Relaxed point defects in SrCaSeS (R3m)

Each is one defect in a periodic cell, named by the atoms that it adds and removes. Nearby atoms may have rearranged, and its site needn't be the most stable one. Unless it was free, the lattice is the bulk crystal's, which may come from another functional.

Sr in place of one Se atom (Ca12S12Se11Sr13, charge +2), loosely relaxed in r2SCAN+rVV10:
48
Lattice="-8.4249 2.4321 -6.8918 -2.1062 -8.5123 -6.8918 -10.5312 1.216 6.8918" pbc="T T T"
Sr -8.374 -4.831 -10.706
Ca -11.028 -3.402 -10.097
S -10.43 -6.022 -8.79
S -6.417 -6.022 -8.772
S -8.426 -2.543 -8.771
S -12.797 -2.366 -8.517
Sr -16.855 -4.882 -6.965
Sr -12.636 -4.869 -6.855
Sr -10.552 -1.21 -6.865
Sr -8.42 -4.861 -6.844
Sr -14.833 -1.266 -6.782
Se -8.43 -7.295 -5.028
Se -4.227 -7.289 -5.032
Se -14.758 -3.682 -4.969
Se -10.532 -3.653 -5.028
Se -6.302 -3.638 -5.017
Se -12.647 -0.005 -5
Se -8.427 -0.013 -5.031
Ca -14.749 -6.089 -3.323
Ca -10.533 -6.082 -3.305
Ca -6.397 -6.068 -3.324
Ca -8.454 -2.502 -3.324
Ca -12.551 -2.419 -3.315
Ca -4.22 -2.435 -3.312
Ca -10.533 1.217 -3.346
Ca -14.689 1.285 -3.316
Ca -16.336 -2.137 -3.169
Ca -6.354 0.666 -3.205
S -8.445 -4.873 -1.759
S -12.671 -4.847 -1.771
S -16.852 2.394 -1.771
S -10.485 -1.188 -1.739
S -2.129 -1.229 -1.742
S -12.592 2.461 -1.739
S -6.341 -1.385 -1.625
S -14.56 -1.109 -1.614
Sr -10.549 -3.642 -0.075
Sr -14.73 -3.651 0.007
Sr -16.845 0.014 0.008
Sr -8.429 0.004 0.038
Sr -4.219 -0.02 0.025
Sr -12.552 0.051 0.071
Se -12.635 -2.453 1.897
Se -8.463 -2.431 1.922
Se -14.761 1.228 1.896
Se -10.5 1.234 1.91
Ca -10.541 -1.216 3.569
Sr -10.527 1.218 6.815

Sr in place of one Se atom (Ca12S12Se11Sr13, charge +4), loosely relaxed in r2SCAN+rVV10:
48
Lattice="-8.4249 2.4321 -6.8918 -2.1062 -8.5123 -6.8918 -10.5312 1.216 6.8918" pbc="T T T"
Sr -8.392 -4.843 -10.659
Ca -11.055 -3.377 -10.024
S -10.372 -5.986 -8.855
S -6.473 -5.998 -8.82
S -8.432 -2.604 -8.818
S -12.824 -2.358 -8.486
Sr -16.711 -4.968 -7.076
Sr -12.636 -4.86 -6.825
Sr -8.429 -4.866 -6.803
Sr -14.834 -1.267 -6.756
Sr -10.558 -1.208 -6.845
Se -4.111 -7.285 -5.055
Se -8.364 0.085 -5.053
Se -8.418 -7.305 -5.009
Se -14.875 -3.687 -4.962
Se -10.535 -3.636 -5.009
Se -6.306 -3.64 -5.018
Se -12.641 -0.002 -4.997
Ca -10.505 1.234 -3.373
Ca -14.77 -6.086 -3.336
Ca -10.531 -6.079 -3.311
Ca -6.381 -6.059 -3.327
Ca -8.438 -2.493 -3.327
Ca -4.249 -2.455 -3.313
Ca -12.564 -2.397 -3.322
Ca -14.676 1.261 -3.323
Ca -16.328 -2.131 -3.083
Ca -6.344 0.629 -3.132
S -2.181 -1.257 -1.79
S -10.471 -1.129 -1.777
S -12.535 2.444 -1.775
S -12.644 -4.859 -1.727
S -8.484 -4.897 -1.694
S -16.848 2.424 -1.729
S -6.346 -1.413 -1.595
S -14.533 -1.094 -1.593
Sr -10.552 -3.473 -0.187
Sr -14.724 -3.642 0.013
Sr -16.836 0.015 0.013
Sr -4.221 -0.026 0.047
Sr -8.421 -0.001 0.067
Sr -12.538 0.058 0.086
Se -12.597 -2.527 1.888
Se -8.526 -2.526 1.931
Se -10.5 1.234 1.929
Se -14.805 1.296 1.888
Ca -10.551 -1.235 3.558
Sr -10.668 1.136 6.676

Sr in place of one Se atom (Ca12S12Se11Sr13, charge +3, atomic moments summing to 0.2 μB), loosely relaxed in r2SCAN+rVV10:
48
Lattice="-8.4249 2.4321 -6.8918 -2.1062 -8.5123 -6.8918 -10.5312 1.216 6.8918" pbc="T T T"
Sr -8.384 -4.84 -10.675
Ca -11.051 -3.384 -10.066
S -10.392 -5.999 -8.837
S -6.447 -6.009 -8.808
S -8.428 -2.577 -8.808
S -12.807 -2.357 -8.499
Sr -16.828 -4.896 -6.998
Sr -10.55 -1.199 -6.855
Sr -12.653 -4.866 -6.84
Sr -8.418 -4.86 -6.817
Sr -14.834 -1.267 -6.77
Se -8.425 -7.302 -5.027
Se -4.169 -7.29 -5.039
Se -14.826 -3.681 -4.965
Se -10.536 -3.645 -5.028
Se -6.3 -3.637 -5.018
Se -12.645 -0.004 -4.997
Se -8.398 0.037 -5.037
Ca -14.751 -6.088 -3.332
Ca -10.535 -6.082 -3.315
Ca -6.39 -6.063 -3.328
Ca -8.447 -2.5 -3.328
Ca -12.557 -2.412 -3.321
Ca -4.225 -2.44 -3.311
Ca -10.53 1.22 -3.347
Ca -14.685 1.276 -3.321
Ca -6.349 0.636 -3.173
Ca -16.325 -2.128 -3.126
S -12.666 -4.846 -1.761
S -2.135 -1.231 -1.758
S -16.848 2.398 -1.762
S -8.456 -4.88 -1.746
S -10.482 -1.185 -1.748
S -12.588 2.461 -1.748
S -6.338 -1.399 -1.608
S -14.543 -1.099 -1.602
Sr -10.548 -3.612 -0.106
Sr -14.732 -3.646 0.01
Sr -16.844 0.011 0.01
Sr -4.208 -0.024 0.037
Sr -8.434 -0.011 0.052
Sr -12.538 0.058 0.079
Se -12.617 -2.488 1.892
Se -8.494 -2.486 1.928
Se -10.497 1.236 1.912
Se -14.782 1.261 1.892
Ca -10.542 -1.217 3.561
Sr -10.554 1.203 6.766

Ca in place of one S atom (Ca13S11Se12Sr12, charge +2), loosely relaxed in r2SCAN+rVV10:
48
Lattice="-8.4249 2.4321 -6.8918 -2.1062 -8.5123 -6.8918 -10.5312 1.216 6.8918" pbc="T T T"
Ca -10.542 -6.083 -10.187
Ca -10.499 -3.081 -10.139
S -12.645 -2.381 -8.577
S -6.234 -6.092 -8.544
S -8.395 -2.347 -8.546
Sr -14.832 -1.264 -6.876
Sr -16.875 -4.856 -6.844
Sr -8.417 -4.856 -6.829
Sr -12.643 -4.841 -6.847
Sr -4.183 -4.839 -6.828
Sr -10.531 -1.188 -6.796
Sr -6.287 -1.198 -6.826
Se -8.409 -7.299 -4.974
Se -14.787 -3.678 -4.978
Se -10.53 -3.628 -4.974
Se -6.308 -3.64 -4.965
Se -12.802 -0.092 -5.045
Se -4.145 -7.327 -4.83
Se -19.024 -3.683 -4.816
Se -8.42 0.08 -4.829
Ca -14.652 -6.081 -3.293
Ca -10.518 -6.071 -3.313
Ca -6.352 -6.06 -3.265
Ca -12.696 -2.515 -3.288
Ca -8.427 -2.464 -3.268
Ca -4.214 -2.429 -3.27
Ca -11.033 0.932 -3.292
Ca -14.849 1.214 -3.289
Ca -16.82 -2.411 -3.245
Ca -5.813 0.963 -3.245
S -12.63 -4.873 -1.684
S -8.468 -4.884 -1.705
S -10.545 -1.278 -1.723
S -14.745 -1.212 -1.695
S -6.282 -1.244 -1.685
S -2.111 -1.213 -1.694
S -16.856 2.448 -1.683
S -12.705 2.458 -1.723
Sr -10.542 -3.669 0.046
Sr -12.583 0.035 -0.021
Sr -8.409 -0.011 0.045
Sr -4.192 -0.01 0.097
Se -12.614 -2.282 1.845
Se -14.606 1.167 1.846
Se -8.477 -2.449 1.915
Se -10.492 1.242 1.889
Ca -10.491 -1.128 3.601
Sr -10.535 1.217 6.851

Ca in place of one S atom (Ca13S11Se12Sr12, charge +4), loosely relaxed in r2SCAN+rVV10:
48
Lattice="-8.4249 2.4321 -6.8918 -2.1062 -8.5123 -6.8918 -10.5312 1.216 6.8918" pbc="T T T"
Ca -10.552 -6.088 -10.258
Ca -10.496 -3.014 -10.238
S -12.605 -2.45 -8.579
S -6.329 -6.094 -8.522
S -8.447 -2.427 -8.523
Sr -16.875 -4.864 -6.875
Sr -10.542 -1.19 -6.808
Sr -8.265 -4.767 -6.66
Sr -12.801 -4.746 -6.692
Se -12.853 -0.119 -5.09
Se -8.419 -7.298 -5.002
Se -10.532 -3.637 -5.002
Se -14.863 -3.652 -4.928
Se -6.244 -3.602 -4.901
Se -4.12 -7.336 -4.791
Se -19.055 -3.703 -4.756
Se -8.415 0.108 -4.788
Ca -11.087 0.898 -3.408
Ca -14.656 -6.088 -3.289
Ca -10.518 -6.069 -3.318
Ca -6.342 -6.059 -3.253
Ca -12.713 -2.505 -3.284
Ca -8.423 -2.454 -3.253
Ca -4.175 -2.406 -3.259
Ca -5.753 0.933 -3.346
Ca -14.848 1.192 -3.283
Ca -16.848 -2.427 -3.182
S -12.638 -4.866 -1.693
S -8.477 -4.89 -1.722
S -14.736 -1.208 -1.696
S -10.483 -1.198 -1.737
S -6.321 -1.174 -1.689
S -2.105 -1.211 -1.698
S -16.854 2.438 -1.694
S -12.602 2.472 -1.739
Sr -12.558 0.05 -0.067
Sr -10.545 -3.664 0.017
Sr -6.433 -3.707 -0.017
Sr -14.713 -3.611 0.043
Sr -16.807 0.016 0.045
Sr -4.201 -0.018 0.08
Sr -8.407 -0.202 0.201
Se -12.604 -2.235 1.799
Se -14.558 1.152 1.8
Se -10.466 1.258 1.845
Se -8.491 -2.528 1.966
Ca -10.497 -1.128 3.603
Sr -10.534 1.216 6.813

Ca in place of one S atom (Ca13S11Se12Sr12, charge +3, atomic moments summing to 0.2 μB), loosely relaxed in r2SCAN+rVV10:
48
Lattice="-8.4249 2.4321 -6.8918 -2.1062 -8.5123 -6.8918 -10.5312 1.216 6.8918" pbc="T T T"
Ca -10.544 -6.084 -10.245
Ca -10.497 -3.045 -10.179
S -12.63 -2.408 -8.58
S -6.273 -6.092 -8.53
S -8.415 -2.382 -8.532
Sr -16.877 -4.866 -6.853
Sr -14.835 -1.266 -6.886
Sr -12.698 -4.801 -6.787
Sr -8.361 -4.823 -6.76
Sr -4.182 -4.829 -6.834
Sr -10.542 -1.191 -6.798
Sr -6.277 -1.202 -6.833
Se -12.824 -0.104 -5.064
Se -8.415 -7.298 -4.985
Se -14.807 -3.669 -4.964
Se -10.531 -3.633 -4.984
Se -6.29 -3.629 -4.943
Se -4.133 -7.33 -4.807
Se -19.036 -3.691 -4.782
Se -8.417 0.09 -4.807
Ca -14.661 -6.084 -3.294
Ca -10.513 -6.067 -3.311
Ca -6.353 -6.06 -3.261
Ca -12.699 -2.507 -3.289
Ca -8.428 -2.466 -3.261
Ca -4.202 -2.421 -3.27
Ca -11.061 0.915 -3.342
Ca -5.782 0.949 -3.285
Ca -14.844 1.207 -3.288
Ca -16.825 -2.416 -3.225
S -12.637 -4.868 -1.692
S -8.469 -4.886 -1.701
S -14.742 -1.211 -1.7
S -10.519 -1.24 -1.724
S -6.298 -1.216 -1.687
S -2.108 -1.212 -1.693
S -16.857 2.44 -1.691
S -12.657 2.461 -1.724
Sr -10.549 -3.665 0.038
Sr -12.583 0.036 -0.034
Sr -8.404 -0.079 0.106
Sr -4.199 -0.018 0.095
Se -12.614 -2.263 1.827
Se -14.589 1.158 1.828
Se -8.478 -2.472 1.93
Se -10.482 1.248 1.876
Ca -10.497 -1.135 3.598
Sr -10.53 1.221 6.828

Ca in place of one S atom (Ca13S11Se12Sr12, charge +1, atomic moments summing to 0.3 μB), relaxed in r2SCAN+rVV10:
48
Lattice="-8.4249 2.4321 -6.8918 -2.1062 -8.5123 -6.8918 -10.5312 1.216 6.8918" pbc="T T T"
Ca -10.514 -6.068 -10.05
Ca -10.522 -3.073 -10.111
S -6.187 -6.087 -8.564
S -12.692 -2.326 -8.584
S -8.369 -2.309 -8.567
Sr -8.445 -4.872 -6.919
Sr -12.644 -4.824 -6.911
Sr -14.829 -1.261 -6.862
Sr -16.875 -4.857 -6.829
Sr -4.194 -4.845 -6.816
Sr -10.531 -1.199 -6.799
Sr -6.296 -1.204 -6.817
Se -8.422 -7.29 -4.985
Se -14.775 -3.678 -4.98
Se -6.335 -3.654 -4.988
Se -10.529 -3.642 -4.985
Se -12.793 -0.086 -5.038
Se -4.141 -7.328 -4.808
Se -19.017 -3.679 -4.805
Se -8.42 0.082 -4.809
Ca -14.648 -6.084 -3.301
Ca -10.515 -6.067 -3.315
Ca -6.357 -6.058 -3.271
Ca -12.686 -2.519 -3.296
Ca -8.429 -2.471 -3.272
Ca -4.226 -2.436 -3.289
Ca -11.012 0.941 -3.268
Ca -14.846 1.225 -3.296
Ca -16.813 -2.406 -3.247
Ca -5.817 0.941 -3.217
S -12.627 -4.883 -1.675
S -8.47 -4.887 -1.694
S -10.568 -1.314 -1.725
S -6.257 -1.311 -1.692
S -14.736 -1.207 -1.697
S -2.108 -1.212 -1.696
S -16.865 2.457 -1.675
S -12.745 2.456 -1.726
Sr -12.571 0.042 -0.02
Sr -8.396 -0.02 -0.018
Sr -0.014 -0.005 0.004
Sr -10.541 -3.668 0.062
Sr -4.2 -0.003 0.095
Se -12.62 -2.274 1.84
Se -14.601 1.158 1.84
Se -8.47 -2.439 1.912
Se -10.478 1.251 1.88
Ca -10.492 -1.124 3.591

Ca in place of one Se atom (Ca13S12Se11Sr12, charge +2), loosely relaxed in r2SCAN+rVV10:
48
Lattice="-8.4249 2.4321 -6.8918 -2.1062 -8.5123 -6.8918 -10.5312 1.216 6.8918" pbc="T T T"
Ca -8.401 -4.849 -10.409
Ca -11.021 -3.399 -10.204
S -10.409 -6.011 -8.823
S -6.432 -6.01 -8.805
S -8.423 -2.564 -8.806
S -12.771 -2.379 -8.553
Sr -16.884 -4.861 -6.871
Sr -12.622 -4.87 -6.882
Sr -10.562 -1.222 -6.888
Sr -8.418 -4.86 -6.811
Sr -14.806 -1.252 -6.813
Se -4.274 -7.292 -5.053
Se -8.453 -0.053 -5.052
Se -8.434 -7.292 -5.024
Se -14.702 -3.682 -4.989
Se -10.532 -3.658 -5.023
Se -6.305 -3.64 -5.009
Se -12.644 -0.002 -5.006
Ca -10.548 1.208 -3.353
Ca -14.724 -6.096 -3.331
Ca -10.545 -6.089 -3.291
Ca -6.406 -6.072 -3.309
Ca -8.462 -2.509 -3.309
Ca -12.545 -2.424 -3.307
Ca -4.209 -2.429 -3.314
Ca -16.354 -2.145 -3.281
Ca -6.349 0.669 -3.311
Ca -14.692 1.295 -3.306
S -12.658 -4.855 -1.737
S -8.462 -4.884 -1.724
S -6.34 -1.357 -1.66
S -10.486 -1.209 -1.727
S -2.106 -1.217 -1.73
S -14.592 -1.127 -1.655
S -16.854 2.41 -1.737
S -12.609 2.471 -1.727
Sr -12.609 -7.279 0.002
Sr -10.546 -3.677 0.021
Sr -14.744 -3.639 -0.014
Sr -16.843 -0.004 -0.014
Sr -12.558 0.047 0.036
Sr -8.423 0.018 0.012
Sr -4.233 -0.023 0.002
Se -12.652 -2.41 1.875
Se -8.433 -2.381 1.901
Se -14.732 1.193 1.875
Se -10.497 1.237 1.887
Ca -10.535 -1.19 3.559

Ca in place of one Se atom (Ca13S12Se11Sr12, charge +4), loosely relaxed in r2SCAN+rVV10:
48
Lattice="-8.4249 2.4321 -6.8918 -2.1062 -8.5123 -6.8918 -10.5312 1.216 6.8918" pbc="T T T"
Ca -8.415 -4.83 -10.259
Ca -11.079 -3.379 -10.133
S -10.379 -5.987 -8.878
S -6.471 -5.998 -8.859
S -8.434 -2.591 -8.831
S -12.81 -2.365 -8.537
Sr -16.729 -4.956 -7.066
Sr -12.628 -4.862 -6.872
Sr -10.569 -1.219 -6.888
Sr -8.42 -4.864 -6.763
Sr -14.826 -1.26 -6.812
Se -4.167 -7.294 -5.101
Se -8.391 0.04 -5.094
Se -8.424 -7.313 -5.034
Se -14.817 -3.693 -5.011
Se -10.538 -3.644 -5.027
Se -6.297 -3.646 -5.034
Se -12.647 -0.011 -5.03
Ca -14.74 -6.097 -3.38
Ca -10.526 1.216 -3.411
Ca -10.542 -6.094 -3.324
Ca -6.391 -6.07 -3.344
Ca -8.437 -2.498 -3.346
Ca -12.563 -2.408 -3.348
Ca -4.238 -2.446 -3.346
Ca -14.683 1.261 -3.35
Ca -16.311 -2.138 -3.193
Ca -6.34 0.622 -3.243
S -10.471 -1.151 -1.802
S -2.167 -1.249 -1.813
S -12.55 2.441 -1.797
S -12.648 -4.866 -1.747
S -8.486 -4.903 -1.721
S -16.849 2.416 -1.743
S -6.343 -1.392 -1.648
S -14.549 -1.107 -1.645
Sr -10.549 -3.503 -0.18
Sr -14.729 -3.63 -0.029
Sr -16.829 -0.007 -0.027
Sr -12.539 0.046 0.033
Sr -8.415 -0.007 0.021
Sr -4.235 -0.043 0.007
Se -14.773 1.262 1.845
Se -12.604 -2.5 1.851
Se -8.508 -2.495 1.888
Se -10.492 1.23 1.878
Ca -10.542 -1.214 3.523
Sr -10.651 1.141 6.688

Ca in place of one Se atom (Ca13S12Se11Sr12, charge +3, atomic moments summing to 0.2 μB), loosely relaxed in r2SCAN+rVV10:
48
Lattice="-8.4249 2.4321 -6.8918 -2.1062 -8.5123 -6.8918 -10.5312 1.216 6.8918" pbc="T T T"
Ca -8.403 -4.851 -10.299
Ca -11.045 -3.384 -10.167
S -10.395 -6.002 -8.855
S -6.448 -6.003 -8.821
S -8.424 -2.581 -8.821
S -12.785 -2.371 -8.542
Sr -16.826 -4.899 -6.942
Sr -12.627 -4.861 -6.872
Sr -10.569 -1.217 -6.88
Sr -8.422 -4.862 -6.77
Sr -14.807 -1.252 -6.808
Se -4.23 -7.291 -5.059
Se -8.429 -0.016 -5.058
Se -8.43 -7.302 -5.021
Se -14.753 -3.682 -4.988
Se -10.539 -3.649 -5.021
Se -6.301 -3.637 -5.005
Se -12.648 -0.006 -5.005
Ca -10.549 1.208 -3.365
Ca -14.729 -6.097 -3.338
Ca -10.541 -6.086 -3.303
Ca -6.404 -6.072 -3.311
Ca -8.462 -2.507 -3.31
Ca -12.546 -2.416 -3.309
Ca -4.21 -2.43 -3.315
Ca -6.348 0.639 -3.275
Ca -14.685 1.289 -3.31
Ca -16.334 -2.134 -3.236
S -12.651 -4.861 -1.734
S -8.472 -4.89 -1.711
S -10.481 -1.189 -1.739
S -2.12 -1.223 -1.747
S -16.855 2.419 -1.735
S -12.59 2.464 -1.739
S -6.339 -1.374 -1.65
S -14.574 -1.117 -1.644
Sr -10.55 -3.607 -0.05
Sr -14.737 -3.634 -0.015
Sr -16.835 0 -0.015
Sr -12.553 0.05 0.043
Sr -8.417 0.008 0.021
Sr -4.233 -0.031 0.012
Se -12.635 -2.442 1.873
Se -8.459 -2.423 1.904
Se -14.752 1.224 1.873
Se -10.494 1.239 1.889
Ca -10.539 -1.193 3.553
Sr -10.559 1.2 6.825

Ca in place of one Se atom (Ca13S12Se11Sr12, charge +1, atomic moments summing to 0.3 μB), loosely relaxed in r2SCAN+rVV10:
48
Lattice="-8.4249 2.4321 -6.8918 -2.1062 -8.5123 -6.8918 -10.5312 1.216 6.8918" pbc="T T T"
Ca -8.417 -4.858 -10.421
Ca -10.977 -3.399 -10.238
S -10.427 -6.013 -8.805
S -6.423 -6.004 -8.783
S -8.416 -2.559 -8.766
S -12.75 -2.39 -8.568
Sr -12.63 -4.872 -6.884
Sr -21.017 -4.846 -6.862
Sr -10.552 -1.22 -6.901
Sr -16.902 -4.872 -6.825
Sr -8.413 -4.858 -6.813
Sr -14.789 -1.237 -6.834
Se -4.276 -7.293 -5.055
Se -8.432 -7.289 -5.021
Se -14.69 -3.667 -4.994
Se -10.536 -3.659 -5.025
Se -6.308 -3.644 -5.004
Se -8.464 -0.064 -5.047
Se -12.638 0 -5
Ca -6.336 0.716 -3.35
Ca -14.738 -6.085 -3.334
Ca -10.548 -6.09 -3.291
Ca -6.398 -6.071 -3.306
Ca -8.46 -2.506 -3.309
Ca -12.551 -2.426 -3.298
Ca -4.204 -2.429 -3.313
Ca -16.398 -2.154 -3.309
Ca -10.545 1.208 -3.341
Ca -14.699 1.291 -3.302
S -12.652 -4.864 -1.731
S -8.462 -4.887 -1.712
S -6.335 -1.328 -1.683
S -10.488 -1.228 -1.72
S -2.088 -1.211 -1.729
S -14.614 -1.135 -1.681
S -16.862 2.409 -1.743
S -12.624 2.474 -1.728
Sr -14.751 -3.631 -0.014
Sr -16.839 -0.007 -0.008
Sr -12.574 0.038 0.026
Sr -8.425 0.014 0.007
Sr -4.227 -0.022 -0.008
Sr -10.554 -3.692 0.082
Se -12.68 -2.376 1.861
Se -8.404 -2.36 1.887
Se -14.711 1.154 1.875
Se -10.503 1.232 1.885
Ca -10.536 -1.221 3.552

One Ca vacancy (Ca23S24Se24Sr24, charge -2), relaxed in r2SCAN+rVV10:
95
Lattice="4.2125 -12.1604 -6.8918 8.4249 -9.7283 6.8918 -10.5312 -10.9443 0" pbc="T T T"
Sr -6.294 -23.091 -6.852
Se -4.196 -21.879 -4.976
Se -2.111 -18.232 -4.993
Se 2.107 -18.234 -4.997
Se -0.002 -14.595 -5.001
Se 4.202 -14.599 -4.992
Se 2.097 -10.951 -4.992
Ca -0.006 -24.329 -3.298
Ca -2.112 -20.669 -3.295
Ca 2.109 -20.668 -3.304
Ca -4.214 -17.029 -3.316
Ca 0.002 -17.023 -3.326
Ca 4.202 -17.019 -3.306
Ca 8.415 -17.036 -3.311
Ca -2.103 -13.379 -3.327
Ca 2.102 -13.379 -3.31
Ca 6.307 -13.383 -3.291
Ca 0 -9.74 -3.308
Ca 4.202 -9.735 -3.293
Ca 2.095 -6.086 -3.316
S 0.005 -26.767 -1.729
S -2.115 -23.102 -1.73
S 2.076 -23.103 -1.727
S 6.177 -23.026 -1.658
S -4.213 -19.461 -1.73
S -0.006 -19.455 -1.724
S 4.193 -19.441 -1.727
S 8.42 -19.447 -1.732
S -6.326 -15.802 -1.733
S -2.119 -15.817 -1.737
S 2.099 -15.81 -1.734
S 6.313 -15.817 -1.73
S -4.211 -12.168 -1.727
S -0.004 -12.166 -1.735
S 4.206 -12.164 -1.735
S -2.101 -8.539 -1.727
S 2.097 -8.515 -1.731
S 0.009 -4.875 -1.732
Sr 6.368 -25.511 -0.083
Sr 8.422 -21.946 -0.078
Sr -2.157 -3.624 -0.079
Sr 4.229 -29.177 0.014
Sr 2.116 -25.534 0.015
Sr -0.018 -21.897 0.024
Sr 4.181 -21.874 0.038
Sr 6.315 -18.251 0.015
Sr 10.525 -18.262 0.019
Sr -2.121 -18.244 0.025
Sr 2.099 -18.227 0.02
Sr -4.217 -14.598 0.023
Sr -0.01 -14.598 0.023
Sr 8.425 -14.602 0.024
Sr -6.319 -10.951 0.022
Sr -2.098 -10.958 0.02
Sr -4.213 -7.331 0.039
Sr -0.009 -7.296 0.015
Sr 4.204 -7.294 0.023
Sr 2.085 -3.646 0.018
Sr 4.207 -14.557 0.092
Sr 2.135 -10.967 0.092
Sr 6.274 -10.97 0.096
Se 2.104 -27.978 1.894
Se 0.013 -24.323 1.9
Se 4.219 -24.335 1.896
Se -2.099 -20.666 1.891
Se 2.084 -20.662 1.91
Se 6.326 -20.678 1.894
Se 4.21 -17.051 1.891
Se -4.211 -17.017 1.903
Se -0.008 -17.042 1.9
Se 8.424 -17.045 1.898
Se -6.33 -13.381 1.899
Se -2.126 -13.374 1.903
Se 2.031 -13.42 1.855
Se 6.384 -13.424 1.856
Se -4.214 -9.753 1.915
Se -0.024 -9.719 1.89
Se 4.205 -9.65 1.857
Se 2.089 -6.073 1.899
Ca 2.105 -23.11 3.579
Ca -0.012 -19.457 3.596
Ca 4.219 -19.459 3.585
Ca -2.102 -15.811 3.579
Ca 2.146 -15.758 3.58
Ca 6.278 -15.763 3.58
Ca 0.063 -12.152 3.581
Ca 8.353 -12.156 3.581
Ca 2.125 -8.574 3.579
Ca 6.286 -8.578 3.583
S 0.022 -21.895 5.165
S 2.099 -18.268 5.165
S -2.095 -18.22 5.168
S 4.212 -14.756 5.233
S -0.009 -14.598 5.163
S 6.453 -10.868 5.236
